Relaxed structures from a DFT study of interstitial N at the coincidence interface of Al3Sc(111) with Ta-terminated WC-type TaN(0001)

They can include metastable forms and reference structures, such as a clean host or a free molecule. Learned potentials proposed many of the starting structures, and made any amorphous part.

A periodic cell (Al54N37Sc18Ta48), relaxed in r2SCAN with the first 36 atoms held:
157
Lattice="8.6688 5.0049 0 -8.6688 5.0049 0 -2.8896 1.6683 25.4146" pbc="T T T"
N -4.333 2.505 21.137
N -1.443 2.498 21.141
N -8.674 5.012 21.141
N -5.771 5.012 21.141
N -2.895 5.012 21.141
N 0.008 5.012 21.141
N 2.885 5.012 21.141
N -7.223 7.51 21.137
N -4.333 7.503 21.141
N -1.443 7.51 21.137
N 1.446 7.503 21.141
N -2.881 10.017 21.141
Ta -5.78 3.341 22.597
Ta -2.886 3.341 22.597
Ta -0.001 3.341 22.597
Ta -10.112 5.842 22.645
Ta -7.223 5.839 22.597
Ta -4.333 5.842 22.645
Ta -1.443 5.839 22.597
Ta 1.446 5.842 22.645
Ta 4.336 5.839 22.597
Ta -5.775 8.346 22.597
Ta -2.89 8.346 22.597
Ta 0.004 8.346 22.597
Al -1.443 2.571 24.921
Al -8.611 4.975 24.921
Al -5.834 4.975 24.921
Al -2.831 4.975 24.921
Al -0.055 4.975 24.921
Al 2.948 4.975 24.921
Al -4.333 7.576 24.921
Al 1.446 7.576 24.921
Al -2.945 9.98 24.921
Sc -4.333 2.505 25.113
Sc -7.223 7.51 25.113
Sc -1.443 7.51 25.113
Sc -1.451 4.165 1.939
Sc 4.325 4.173 1.944
Sc 1.432 9.17 1.937
Al 0.01 1.675 1.975
Al -4.344 4.137 1.961
Al 1.434 4.141 1.97
Al -5.81 6.683 1.967
Al -2.878 6.682 1.971
Al -0.03 6.681 1.974
Al 2.899 6.682 1.973
Al 5.752 6.68 1.973
Al -1.455 9.145 1.972
Al -1.459 2.504 4.339
Sc 1.43 2.495 4.309
Al -5.808 4.989 4.304
Al -2.893 4.989 4.308
Al -0.021 4.997 4.337
Al 2.876 5.005 4.33
Al 5.758 5.002 4.337
Al -4.353 7.514 4.318
Sc -1.469 7.499 4.319
Al 1.423 7.512 4.336
Sc 4.318 7.504 4.307
Al -0.021 9.999 4.331
Al -7.26 5.803 6.639
Sc -4.354 5.789 6.599
Al -2.9 3.324 6.685
Al -0.02 3.334 6.693
Al 2.869 3.324 6.679
Al -1.469 5.823 6.676
Sc 1.422 5.839 6.694
Al 4.313 5.84 6.673
Sc 7.206 5.832 6.704
Al -2.921 8.317 6.713
Al -0.031 8.333 6.693
Al 2.859 8.327 6.682
Al -5.853 6.624 8.887
Al -2.884 1.694 9.046
Al -4.368 4.187 9.035
Al 1.384 4.223 9.049
Al -2.997 6.655 9.05
Al -0.029 1.679 9.066
Sc -1.489 4.202 9.092
Sc 4.289 4.22 9.102
Al -0.01 6.675 9.06
Al 2.849 6.704 9.051
Al -1.471 9.197 9.074
Sc 1.413 9.179 9.083
N -4.535 7.332 9.967
Sc -4.32 2.513 11.339
Sc 1.508 2.49 11.318
Sc -1.397 7.502 11.375
Al -1.415 2.541 11.574
Al -5.802 4.925 11.61
Al -8.621 4.997 11.589
Al -2.85 4.967 11.606
Al -0.018 4.974 11.591
Al 2.88 5.03 11.615
Al 5.792 5.012 11.597
Al 1.461 7.541 11.586
Al -4.303 7.631 11.742
Ta -10.099 5.848 13.841
Ta -4.325 5.832 13.833
Ta 1.443 5.854 13.85
Ta -5.771 3.335 13.93
Ta -2.877 3.335 13.923
Ta 0.014 3.341 13.912
Ta -7.208 5.845 13.915
Ta -1.437 5.84 13.923
Ta 4.343 5.847 13.921
Ta -5.777 8.359 13.92
Ta -2.87 8.354 13.922
Ta 0.011 8.352 13.918
N -4.326 2.504 15.384
N -1.433 2.503 15.366
N -8.661 5.014 15.366
N -5.768 5.008 15.367
N -2.886 5.006 15.367
N 0.009 5.012 15.368
N 2.891 5.017 15.369
N -7.215 7.513 15.379
N -4.326 7.509 15.364
N -1.436 7.512 15.382
N 1.449 7.509 15.372
N -2.876 10.02 15.367
Ta -5.773 3.341 16.808
Ta -2.882 3.34 16.806
Ta 0.008 3.342 16.804
Ta -10.106 5.845 16.797
Ta -7.217 5.845 16.803
Ta -4.328 5.844 16.796
Ta -1.439 5.844 16.806
Ta 1.45 5.844 16.8
Ta 4.341 5.844 16.807
Ta -5.772 8.347 16.805
Ta -2.883 8.347 16.806
Ta 0.005 8.347 16.806
N -4.329 2.506 18.258
N -1.439 2.504 18.255
N -8.666 5.011 18.255
N -5.771 5.011 18.255
N -2.887 5.011 18.255
N 0.007 5.01 18.256
N 2.892 5.011 18.256
N -7.219 7.512 18.256
N -4.329 7.509 18.255
N -1.44 7.512 18.257
N 1.449 7.509 18.256
N -2.882 10.016 18.256
Ta -5.776 3.341 19.705
Ta -2.886 3.34 19.704
Ta 0.004 3.34 19.704
Ta -10.11 5.843 19.709
Ta -7.22 5.843 19.703
Ta -4.331 5.843 19.708
Ta -1.442 5.843 19.704
Ta 1.448 5.843 19.709
Ta 4.338 5.843 19.704
Ta -5.776 8.345 19.704
Ta -2.886 8.345 19.704
Ta 0.003 8.346 19.704

A slab (Al54N37Sc18Ta48), relaxed in r2SCAN with the first 36 atoms held:
157
Lattice="8.6688 5.0049 0 -8.6688 5.0049 0 0 0 36.1" pbc="T T F"
N -0.005 0.007 13.74
N -4.333 2.506 13.737
N -1.443 2.498 13.74
N 1.446 2.506 13.737
N -5.771 5.012 13.74
N -2.895 5.012 13.74
N 0.008 5.012 13.74
N 2.885 5.012 13.74
N 5.788 5.012 13.74
N -4.333 7.503 13.74
N -1.443 7.511 13.737
N 1.446 7.503 13.74
Ta -1.443 0.837 15.244
Ta 1.446 0.835 15.197
Ta -5.78 3.341 15.197
Ta -2.886 3.341 15.197
Ta -0.001 3.341 15.197
Ta 2.894 3.341 15.197
Ta 5.779 3.341 15.197
Ta -4.333 5.842 15.244
Ta -1.443 5.84 15.197
Ta 1.447 5.842 15.244
Ta 4.336 5.84 15.197
Ta 0.004 8.346 15.197
Al -1.443 2.571 17.52
Al 4.336 2.571 17.52
Al -8.611 4.976 17.52
Al -5.834 4.976 17.52
Al -2.831 4.976 17.52
Al -0.055 4.976 17.52
Al 2.948 4.976 17.52
Al 5.724 4.976 17.52
Al 1.446 7.576 17.52
Sc -4.333 2.506 17.713
Sc 1.446 2.506 17.713
Sc -1.443 7.511 17.713
N -1.444 7.512 5.309
Ta -1.444 0.847 6.516
Ta 1.458 0.847 6.502
Ta -5.764 3.346 6.502
Ta -2.89 3.326 6.502
Ta 0.003 3.326 6.502
Ta 2.877 3.346 6.501
Ta -4.341 5.839 6.516
Ta 1.454 5.838 6.516
Ta -1.444 5.851 6.454
Ta 4.324 5.853 6.502
Ta -2.881 8.341 6.454
Ta -0.006 8.341 6.454
N 0.009 0.006 7.976
N -4.333 2.506 7.977
N -1.443 2.493 7.972
N 1.446 2.506 7.976
N 4.33 2.511 7.976
N -5.767 5.015 7.972
N -2.887 5.001 7.975
N 0 5.001 7.975
N 2.88 5.015 7.972
N 5.773 5.011 7.976
N -1.444 7.511 7.974
N 1.452 7.516 7.975
Ta 1.448 0.838 9.398
Ta -5.776 3.342 9.398
Ta -2.888 3.338 9.398
Ta 0.001 3.338 9.398
Ta 2.889 3.342 9.398
Ta 5.778 3.342 9.392
Ta -4.328 5.846 9.399
Ta -1.444 5.839 9.392
Ta 1.441 5.845 9.399
Ta 4.334 5.843 9.398
Ta 7.225 5.837 9.399
Ta 0.004 8.347 9.392
N -1.443 7.511 10.848
N 0.002 0.003 10.852
N -4.333 2.506 10.851
N -1.443 2.502 10.854
N 1.446 2.506 10.851
N 4.336 2.507 10.852
N -5.775 5.01 10.854
N -2.888 5.008 10.852
N 0.001 5.008 10.852
N 2.888 5.01 10.854
N 5.78 5.008 10.852
N 1.446 7.512 10.852
Ta -1.443 0.837 12.307
Ta 1.447 0.838 12.302
Ta -5.778 3.34 12.302
Ta -2.888 3.34 12.302
Ta 0.001 3.34 12.302
Ta 2.891 3.34 12.302
Ta 5.781 3.34 12.3
Ta -4.333 5.843 12.307
Ta -1.443 5.843 12.3
Ta 1.446 5.843 12.308
Ta 4.336 5.843 12.302
Ta 0.001 8.345 12.3
Sc -1.444 0.837 19.963
Al -5.795 3.351 20.003
Al -2.871 3.352 20.003
Al -0.016 3.351 20.003
Al 2.908 3.352 20.002
Al 5.763 3.351 20.003
Al -7.223 5.819 20.001
Sc -4.333 5.842 19.963
Al -1.444 5.819 20.001
Sc 1.446 5.842 19.963
Al 4.335 5.819 20.001
Al 0.019 8.357 20.003
Al -2.887 1.672 22.372
Al -0.004 1.672 22.372
Al 2.892 1.672 22.372
Sc -7.225 4.176 22.351
Al -4.335 4.181 22.371
Sc -1.445 4.176 22.351
Al 1.444 4.181 22.371
Sc 4.334 4.176 22.351
Al 7.224 4.181 22.371
Al -2.894 6.677 22.372
Al 0.002 6.677 22.372
Al 2.885 6.677 22.372
Al -0.001 0.008 24.732
Sc -4.337 2.511 24.743
Al -1.447 2.512 24.733
Sc 1.442 2.511 24.743
Al 4.332 2.512 24.733
Al -5.782 5.012 24.732
Al -2.89 5.013 24.732
Al -0.003 5.012 24.732
Al 2.889 5.012 24.732
Al 5.777 5.012 24.732
Sc -1.448 7.516 24.743
Al 1.442 7.517 24.733
Sc -1.45 0.846 27.07
Al 1.44 0.878 27.134
Al -5.759 3.334 27.136
Al -2.92 3.333 27.137
Al 0.02 3.334 27.136
Al 2.859 3.333 27.137
Sc -4.34 5.851 27.07
Al -1.449 5.883 27.134
Sc 1.44 5.851 27.07
Al 4.33 5.883 27.134
Al -2.87 8.339 27.137
Al -0.03 8.338 27.137
Sc -7.231 4.188 29.419
Sc -1.452 4.188 29.419
Sc 4.328 4.188 29.419
Al -2.922 1.7 29.588
Al 0.019 1.7 29.592
Al 2.857 1.7 29.588
Al -4.341 4.158 29.59
Al 1.438 4.158 29.591
Al -2.871 6.705 29.592
Al -0.033 6.705 29.588
Al 2.909 6.705 29.592
Al -1.451 9.163 29.59

A slab (Al54N37Sc18Ta48), relaxed in r2SCAN with the first 36 atoms held:
157
Lattice="8.6688 5.0049 0 -8.6688 5.0049 0 0 0 36.1" pbc="T T F"
N -0.005 0.007 13.74
N -4.333 2.506 13.737
N -1.443 2.498 13.74
N 1.446 2.506 13.737
N -5.771 5.012 13.74
N -2.895 5.012 13.74
N 0.008 5.012 13.74
N 2.885 5.012 13.74
N 5.788 5.012 13.74
N -4.333 7.503 13.74
N -1.443 7.511 13.737
N 1.446 7.503 13.74
Ta -1.443 0.837 15.244
Ta 1.446 0.835 15.197
Ta -5.78 3.341 15.197
Ta -2.886 3.341 15.197
Ta -0.001 3.341 15.197
Ta 2.894 3.341 15.197
Ta 5.779 3.341 15.197
Ta -4.333 5.842 15.244
Ta -1.443 5.84 15.197
Ta 1.447 5.842 15.244
Ta 4.336 5.84 15.197
Ta 0.004 8.346 15.197
Al -1.443 2.571 17.52
Al 4.336 2.571 17.52
Al -8.611 4.976 17.52
Al -5.834 4.976 17.52
Al -2.831 4.976 17.52
Al -0.055 4.976 17.52
Al 2.948 4.976 17.52
Al 5.724 4.976 17.52
Al 1.446 7.576 17.52
Sc -4.333 2.506 17.713
Sc 1.446 2.506 17.713
Sc -1.443 7.511 17.713
N 1.446 3.863 5.402
Ta -0.107 3.389 6.45
Ta 1.446 5.867 6.435
Ta -1.433 0.856 6.509
Ta -5.785 3.342 6.508
Ta -2.916 3.364 6.509
Ta 3 3.389 6.45
Ta 5.808 3.363 6.509
Ta -7.223 5.809 6.494
Ta -4.343 5.86 6.509
Ta -1.489 5.874 6.508
Ta 4.382 5.873 6.508
Ta 0.009 8.348 6.508
N -4.333 2.513 7.981
N -1.464 2.487 7.997
N 1.446 2.502 7.952
N -8.662 5.004 7.973
N -5.783 5.004 7.973
N -2.899 5.014 7.982
N -0.012 5.013 7.954
N 2.904 5.013 7.954
N 5.792 5.014 7.982
N -4.313 7.491 7.997
N -1.444 7.518 7.981
N 1.446 7.503 7.956
Ta -1.442 0.837 9.406
Ta 1.446 0.845 9.391
Ta -5.779 3.338 9.401
Ta -2.889 3.34 9.405
Ta 0.001 3.338 9.383
Ta 2.891 3.338 9.383
Ta 5.782 3.34 9.405
Ta -4.335 5.841 9.406
Ta -1.444 5.842 9.4
Ta 1.446 5.84 9.382
Ta 4.336 5.842 9.4
Ta 0.003 8.343 9.401
N 1.446 2.508 10.841
N 0.005 5.008 10.845
N 2.887 5.009 10.845
N 1.446 7.506 10.848
N 0.003 0.004 10.854
N -4.334 2.506 10.854
N -1.442 2.506 10.853
N 4.334 2.506 10.853
N -5.779 5.009 10.854
N -2.889 5.01 10.856
N 5.782 5.009 10.856
N -1.442 7.511 10.854
Ta -1.443 0.838 12.31
Ta 1.446 0.838 12.3
Ta -5.778 3.34 12.303
Ta -2.888 3.34 12.304
Ta 0.002 3.34 12.297
Ta 2.89 3.34 12.297
Ta 5.78 3.34 12.305
Ta -4.333 5.843 12.31
Ta -1.442 5.842 12.302
Ta 1.446 5.842 12.303
Ta 4.335 5.842 12.302
Ta 0.002 8.345 12.303
Sc -1.444 0.837 19.963
Al -5.795 3.351 20.003
Al -2.871 3.352 20.003
Al -0.016 3.351 20.003
Al 2.908 3.352 20.003
Al 5.763 3.351 20.003
Al -7.223 5.819 20.001
Sc -4.333 5.842 19.963
Al -1.444 5.819 20.001
Sc 1.446 5.842 19.963
Al 4.335 5.819 20.001
Al 0.019 8.357 20.003
Al -2.887 1.672 22.372
Al -0.005 1.672 22.372
Al 2.892 1.672 22.372
Sc -7.225 4.176 22.351
Al -4.335 4.181 22.371
Sc -1.445 4.176 22.351
Al 1.444 4.181 22.371
Sc 4.334 4.176 22.351
Al 7.224 4.181 22.371
Al -2.894 6.677 22.372
Al 0.002 6.677 22.372
Al 2.885 6.677 22.372
Al -0.001 0.008 24.732
Sc -4.337 2.512 24.743
Al -1.447 2.512 24.733
Sc 1.442 2.512 24.743
Al 4.332 2.512 24.733
Al -5.782 5.013 24.732
Al -2.89 5.013 24.732
Al -0.003 5.013 24.732
Al 2.889 5.013 24.732
Al 5.777 5.013 24.732
Sc -1.448 7.517 24.743
Al 1.442 7.517 24.733
Sc -1.45 0.846 27.07
Al 1.44 0.878 27.134
Al -5.759 3.334 27.137
Al -2.92 3.333 27.137
Al 0.02 3.334 27.137
Al 2.859 3.333 27.137
Sc -4.34 5.851 27.07
Al -1.449 5.883 27.134
Sc 1.44 5.851 27.07
Al 4.33 5.883 27.134
Al -2.87 8.339 27.137
Al -0.03 8.338 27.137
Sc -7.231 4.188 29.419
Sc -1.452 4.188 29.419
Sc 4.328 4.188 29.419
Al -2.922 1.7 29.588
Al 0.019 1.7 29.593
Al 2.857 1.7 29.588
Al -4.341 4.158 29.591
Al 1.438 4.158 29.591
Al -2.871 6.705 29.593
Al -0.033 6.705 29.588
Al 2.909 6.705 29.593
Al -1.451 9.163 29.591

A slab (Al54N37Sc18Ta48), relaxed in r2SCAN with the first 36 atoms held:
157
Lattice="8.6688 5.0049 0 -8.6688 5.0049 0 0 0 36.1" pbc="T T F"
N -0.005 0.007 13.74
N -4.333 2.506 13.737
N -1.443 2.498 13.74
N 1.446 2.506 13.737
N -5.771 5.012 13.74
N -2.895 5.012 13.74
N 0.008 5.012 13.74
N 2.885 5.012 13.74
N 5.788 5.012 13.74
N -4.333 7.503 13.74
N -1.443 7.511 13.737
N 1.446 7.503 13.74
Ta -1.443 0.837 15.244
Ta 1.446 0.835 15.197
Ta -5.78 3.341 15.197
Ta -2.886 3.341 15.197
Ta -0.001 3.341 15.197
Ta 2.894 3.341 15.197
Ta 5.779 3.341 15.197
Ta -4.333 5.842 15.244
Ta -1.443 5.84 15.197
Ta 1.447 5.842 15.244
Ta 4.336 5.84 15.197
Ta 0.004 8.346 15.197
Al -1.443 2.571 17.52
Al 4.336 2.571 17.52
Al -8.611 4.976 17.52
Al -5.834 4.976 17.52
Al -2.831 4.976 17.52
Al -0.055 4.976 17.52
Al 2.948 4.976 17.52
Al 5.724 4.976 17.52
Al 1.446 7.576 17.52
Sc -4.333 2.506 17.713
Sc 1.446 2.506 17.713
Sc -1.443 7.511 17.713
Ta -1.444 0.838 6.499
Ta 1.446 0.838 6.499
Ta -5.778 3.34 6.499
Ta -2.888 3.34 6.499
Ta 0.001 3.34 6.499
Ta 2.891 3.34 6.499
Ta 5.78 3.34 6.499
Ta -4.333 5.843 6.499
Ta -1.444 5.843 6.499
Ta 1.446 5.843 6.499
Ta 4.336 5.843 6.499
Ta 0.001 8.345 6.499
N 0.001 0.004 7.973
N -4.333 2.506 7.973
N -1.443 2.506 7.973
N 1.446 2.506 7.973
N 4.336 2.506 7.973
N -5.778 5.009 7.973
N -2.888 5.009 7.973
N 0.001 5.009 7.973
N 2.891 5.009 7.973
N 5.781 5.009 7.973
N -1.443 7.511 7.973
N 1.446 7.511 7.973
Ta -1.443 0.838 9.396
Ta 1.446 0.838 9.396
Ta -5.778 3.34 9.396
Ta -2.888 3.34 9.396
Ta 0.001 3.34 9.396
Ta 2.891 3.34 9.396
Ta 5.781 3.34 9.396
Ta -4.333 5.843 9.397
Ta -1.444 5.843 9.396
Ta 1.446 5.843 9.397
Ta 4.336 5.843 9.396
Ta 0.001 8.345 9.396
N 0 0.004 10.852
N -4.333 2.506 10.851
N -1.443 2.505 10.851
N 1.446 2.506 10.851
N 4.336 2.505 10.852
N -5.777 5.009 10.851
N -2.889 5.009 10.852
N 0.002 5.009 10.852
N 2.89 5.009 10.852
N 5.782 5.009 10.852
N -1.443 7.511 10.851
N 1.446 7.51 10.852
Ta -1.443 0.838 12.307
Ta 1.446 0.838 12.301
Ta -5.778 3.34 12.302
Ta -2.888 3.34 12.302
Ta 0.002 3.34 12.302
Ta 2.891 3.34 12.302
Ta 5.781 3.34 12.302
Ta -4.333 5.843 12.307
Ta -1.444 5.843 12.302
Ta 1.446 5.842 12.307
Ta 4.336 5.843 12.301
Ta 0.001 8.345 12.302
Sc -1.443 0.838 19.959
Al -0.015 3.349 20.001
Al -5.797 3.35 20.003
Al -2.872 3.35 20
Al 2.91 3.351 20.002
Al 5.762 3.354 20.002
Al -7.221 5.821 20.002
Sc -4.331 5.843 19.963
Al -1.444 5.823 20.001
Sc 1.444 5.842 19.963
Al 4.334 5.821 20.002
Al 0.02 8.361 20.001
Sc -1.445 4.175 22.345
Al -2.89 1.673 22.368
Al -0.001 1.672 22.369
Al 2.896 1.672 22.368
Sc -7.222 4.177 22.356
Al -4.335 4.178 22.363
Al 1.445 4.178 22.363
Sc 4.332 4.177 22.355
Al 7.224 4.188 22.369
Al -2.89 6.677 22.369
Al 0 6.677 22.369
Al 2.883 6.677 22.368
Al 0.002 0.017 24.732
Sc -4.343 2.509 24.736
Al -1.446 2.517 24.73
Sc 1.45 2.508 24.736
Al 4.339 2.513 24.737
Al -5.772 5.014 24.734
Al -2.89 5.013 24.72
Al -0.001 5.013 24.72
Al 2.88 5.014 24.736
Al 5.775 5.023 24.732
Sc -1.447 7.53 24.738
Al 1.436 7.519 24.736
Al -1.447 5.831 27.038
Sc -1.449 0.862 27.067
Al 1.454 0.89 27.13
Al -2.922 3.332 27.135
Al 0.024 3.333 27.133
Al 2.886 3.328 27.121
Sc -4.315 5.843 27.094
Sc 1.417 5.844 27.093
Al 4.318 5.894 27.13
Al -2.858 8.347 27.148
Al -0.041 8.345 27.148
Al 2.885 8.333 27.119
Sc -7.237 4.222 29.406
Sc 4.336 4.222 29.407
Al -4.412 4.069 29.492
Al 1.511 4.07 29.492
Sc -1.451 4.253 29.509
Al 0.066 1.708 29.605
Al 2.914 1.699 29.612
Al 7.218 4.32 29.644
Al 2.853 6.703 29.616
Al 5.702 6.712 29.602
Al -2.928 6.872 29.747
Al 0.026 6.871 29.743
N -1.451 6.01 30.372

A slab (Al54N37Sc18Ta48), relaxed in r2SCAN with the first 36 atoms held:
157
Lattice="8.6688 5.0049 0 -8.6688 5.0049 0 0 0 36.1" pbc="T T F"
N -0.005 0.007 13.74
N -4.333 2.506 13.737
N -1.443 2.498 13.74
N 1.446 2.506 13.737
N -5.771 5.012 13.74
N -2.895 5.012 13.74
N 0.008 5.012 13.74
N 2.885 5.012 13.74
N 5.788 5.012 13.74
N -4.333 7.503 13.74
N -1.443 7.511 13.737
N 1.446 7.503 13.74
Ta -1.443 0.837 15.244
Ta 1.446 0.835 15.197
Ta -5.78 3.341 15.197
Ta -2.886 3.341 15.197
Ta -0.001 3.341 15.197
Ta 2.894 3.341 15.197
Ta 5.779 3.341 15.197
Ta -4.333 5.842 15.244
Ta -1.443 5.84 15.197
Ta 1.447 5.842 15.244
Ta 4.336 5.84 15.197
Ta 0.004 8.346 15.197
Al -1.443 2.571 17.52
Al 4.336 2.571 17.52
Al -8.611 4.976 17.52
Al -5.834 4.976 17.52
Al -2.831 4.976 17.52
Al -0.055 4.976 17.52
Al 2.948 4.976 17.52
Al 5.724 4.976 17.52
Al 1.446 7.576 17.52
Sc -4.333 2.506 17.713
Sc 1.446 2.506 17.713
Sc -1.443 7.511 17.713
Ta -1.444 0.838 6.499
Ta 1.446 0.838 6.499
Ta -5.778 3.34 6.499
Ta -2.888 3.34 6.499
Ta 0.001 3.34 6.499
Ta 2.891 3.34 6.499
Ta 5.78 3.34 6.499
Ta -4.333 5.843 6.499
Ta -1.444 5.843 6.499
Ta 1.446 5.843 6.499
Ta 4.336 5.843 6.499
Ta 0.001 8.345 6.499
N 0.001 0.004 7.973
N -4.333 2.506 7.973
N -1.443 2.506 7.973
N 1.446 2.506 7.973
N 4.336 2.506 7.973
N -5.778 5.009 7.973
N -2.888 5.009 7.973
N 0.001 5.009 7.973
N 2.891 5.009 7.973
N 5.781 5.009 7.973
N -1.443 7.511 7.973
N 1.446 7.511 7.973
Ta -1.443 0.838 9.397
Ta 1.446 0.838 9.396
Ta -5.778 3.34 9.396
Ta -2.888 3.34 9.396
Ta 0.001 3.34 9.396
Ta 2.891 3.34 9.396
Ta 5.781 3.34 9.396
Ta -4.333 5.843 9.397
Ta -1.443 5.843 9.396
Ta 1.446 5.843 9.397
Ta 4.336 5.843 9.396
Ta 0.001 8.345 9.396
N 0.001 0.004 10.851
N -4.333 2.506 10.851
N -1.443 2.505 10.851
N 1.446 2.506 10.851
N 4.336 2.505 10.851
N -5.777 5.009 10.851
N -2.889 5.009 10.851
N 0.002 5.009 10.851
N 2.89 5.009 10.851
N 5.782 5.009 10.851
N -1.443 7.511 10.851
N 1.446 7.51 10.851
Ta -1.443 0.838 12.307
Ta 1.446 0.838 12.302
Ta -5.778 3.34 12.302
Ta -2.888 3.34 12.302
Ta 0.001 3.34 12.302
Ta 2.891 3.34 12.302
Ta 5.781 3.34 12.302
Ta -4.333 5.843 12.307
Ta -1.444 5.843 12.302
Ta 1.446 5.843 12.307
Ta 4.336 5.843 12.301
Ta 0.001 8.345 12.301
Sc -1.443 0.839 19.957
Al -5.797 3.352 20.001
Al -2.87 3.352 20
Al -0.016 3.352 20.002
Al 2.909 3.353 20.001
Al 5.762 3.352 20.002
Al -7.223 5.821 20.001
Sc -4.333 5.843 19.971
Al -1.444 5.821 20
Sc 1.446 5.843 19.956
Al 4.335 5.82 20.002
Al 0.019 8.358 20.002
Al -2.887 1.674 22.367
Al -0.004 1.673 22.366
Al 2.895 1.671 22.375
Sc -7.224 4.179 22.35
Al -4.335 4.184 22.375
Sc -1.446 4.177 22.35
Al 1.445 4.18 22.365
Sc 4.334 4.174 22.351
Al 7.223 4.181 22.366
Al -2.896 6.676 22.376
Al 0.002 6.678 22.366
Al 2.885 6.679 22.367
Al -0.003 0.005 24.726
Sc -4.337 2.51 24.742
Al -1.443 2.511 24.725
Sc 1.442 2.512 24.742
Al 4.332 2.503 24.739
Al -5.774 5.019 24.739
Al -2.899 5.018 24.739
Al -0.001 5.009 24.727
Al 2.892 5.015 24.727
Al 5.774 5.016 24.725
Sc -1.447 7.517 24.741
Al 1.439 7.517 24.727
Sc -1.447 0.847 27.068
Al 1.426 0.852 27.126
Al -2.889 3.332 27.118
Al 0.046 3.317 27.136
Al 2.874 3.356 27.128
Al 5.786 3.36 27.123
Sc 1.441 5.85 27.07
Al -1.433 5.857 27.122
Al 4.332 5.918 27.145
Al -0.057 8.32 27.14
Al 2.881 8.338 27.12
Sc -4.336 5.848 27.181
Sc -1.397 4.153 29.415
Sc 4.329 4.245 29.422
Sc 1.385 9.155 29.417
Al 2.71 1.78 29.47
Al -4.342 3.965 29.455
Al -2.708 6.793 29.463
Al -2.89 1.677 29.635
Al -0.007 1.676 29.628
Al 1.443 4.187 29.631
Al 7.218 4.191 29.631
N -4.328 5.843 29.622
Al 0.001 6.681 29.63
Al 2.877 6.679 29.642
